Relaxed surfaces of Ba2PdGeSi2 (P21)

Miller indices refer to the conventional cell with roughly a = 6.7 Å, b = 6.7 Å, c = 6.7 Å, beta = 90.5°. A slab's termination, or an adsorbate's site, needn't be the most stable one. Unless it was free, the lattice is the bulk crystal's, which may come from another functional.

A (100) slab (8 Ba, 4 Ge, 4 Pd and 8 Si atoms), relaxed in RPBE:
24
Lattice="6.9089 0 0 0 6.8863 0 0 0 28.3121" pbc="T T F"
Ba 2.456 3.936 8.14
Si 6.532 5.512 8.166
Ge 1.036 0.531 8.442
Ba 4.441 0.612 9.759
Pd 5.841 3.916 9.773
Si 0.548 2.2 10.244
Si 3.922 4.293 11.184
Pd 2.404 2.492 11.735
Ba 0.905 5.836 11.653
Ge 4.538 6.081 12.913
Ba 5.979 2.352 13.287
Si 2.851 0.957 13.57
Si 6.305 5.377 14.742
Ba 2.525 3.982 15.025
Ge 1.083 0.253 15.399
Pd 5.859 3.842 16.577
Ba 4.359 0.498 16.659
Si 0.467 2.041 17.128
Si 4.002 4.134 18.068
Pd 2.387 2.418 18.539
Ba 0.987 5.722 18.553
Ge 4.49 5.803 19.87
Si 3.077 0.822 20.146
Ba 5.91 2.398 20.172

A (100) slab with CO added as an adsorbate (8 Ba, 1 C, 4 Ge, 1 O, 4 Pd and 8 Si atoms), relaxed in RPBE with the first 17 atoms held:
26
Lattice="0 6.8863 0 -6.9089 0 0 0 0 28.3121" pbc="T T F"
Ba -4.453 3.936 6.89
Si -0.377 5.512 6.916
Ge -5.873 0.531 7.192
Ba -2.467 0.612 8.509
Pd -1.068 3.916 8.523
Si -6.361 2.2 8.994
Si -2.987 4.293 9.934
Ba -6.004 5.836 10.403
Pd -4.505 2.492 10.485
Ge -2.371 6.081 11.663
Ba -0.93 2.352 12.037
Si -4.058 0.957 12.32
Si -0.603 5.377 13.492
Ba -4.384 3.982 13.775
Ge -5.825 0.253 14.149
Pd -1.05 3.842 15.327
Ba -2.549 0.498 15.409
Si -6.437 2.052 15.845
Si -2.843 4.115 16.875
Pd -4.517 2.426 17.254
Ba -5.943 5.666 17.285
Ge -2.277 5.734 18.587
Si -3.852 0.808 18.911
Ba -0.939 2.194 19.03
C -5.168 0.583 20.081
O -6.064 0.601 20.891

A (100) slab with CO added as an adsorbate (8 Ba, 1 C, 4 Ge, 1 O, 4 Pd and 8 Si atoms), relaxed in RPBE with the first 17 atoms held:
26
Lattice="0 6.8863 0 -6.9089 0 0 0 0 28.3121" pbc="T T F"
Ba -4.453 3.936 6.89
Si -0.377 5.512 6.916
Ge -5.873 0.531 7.192
Ba -2.467 0.612 8.509
Pd -1.068 3.916 8.523
Si -6.361 2.2 8.994
Si -2.987 4.293 9.934
Ba -6.004 5.836 10.403
Pd -4.505 2.492 10.485
Ge -2.371 6.081 11.663
Ba -0.93 2.352 12.037
Si -4.058 0.957 12.32
Si -0.603 5.377 13.492
Ba -4.384 3.982 13.775
Ge -5.825 0.253 14.149
Pd -1.05 3.842 15.327
Ba -2.549 0.498 15.409
Si -6.422 2.079 15.772
Si -2.872 4.026 16.824
Pd -4.678 2.525 17.326
Ba -5.766 5.709 17.728
Ge -2.184 5.661 18.316
Ba -1.267 2.238 19.117
Si -4.609 1.408 19.61
C -5.362 2.987 19.768
O -5.982 4.032 19.993

A (100) slab with CO added as an adsorbate (8 Ba, 1 C, 4 Ge, 1 O, 4 Pd and 8 Si atoms), relaxed in RPBE with the first 17 atoms held:
26
Lattice="0 6.8863 0 -6.9089 0 0 0 0 28.3121" pbc="T T F"
Ba -4.453 3.936 6.89
Si -0.377 5.512 6.916
Ge -5.873 0.531 7.192
Ba -2.467 0.612 8.509
Pd -1.068 3.916 8.523
Si -6.361 2.2 8.994
Si -2.987 4.293 9.934
Ba -6.004 5.836 10.403
Pd -4.505 2.492 10.485
Ge -2.371 6.081 11.663
Ba -0.93 2.352 12.037
Si -4.058 0.957 12.32
Si -0.603 5.377 13.492
Ba -4.384 3.982 13.775
Ge -5.825 0.253 14.149
Pd -1.05 3.842 15.327
Ba -2.549 0.498 15.409
Si -6.434 2.042 15.875
Si -2.905 4.107 16.825
Pd -4.525 2.403 17.302
Ba -5.927 5.711 17.357
Ge -2.41 5.797 18.577
Si -3.812 0.815 18.917
Ba -0.977 2.434 18.963
C -5.559 5.114 20.32
O -5.38 4.978 21.449
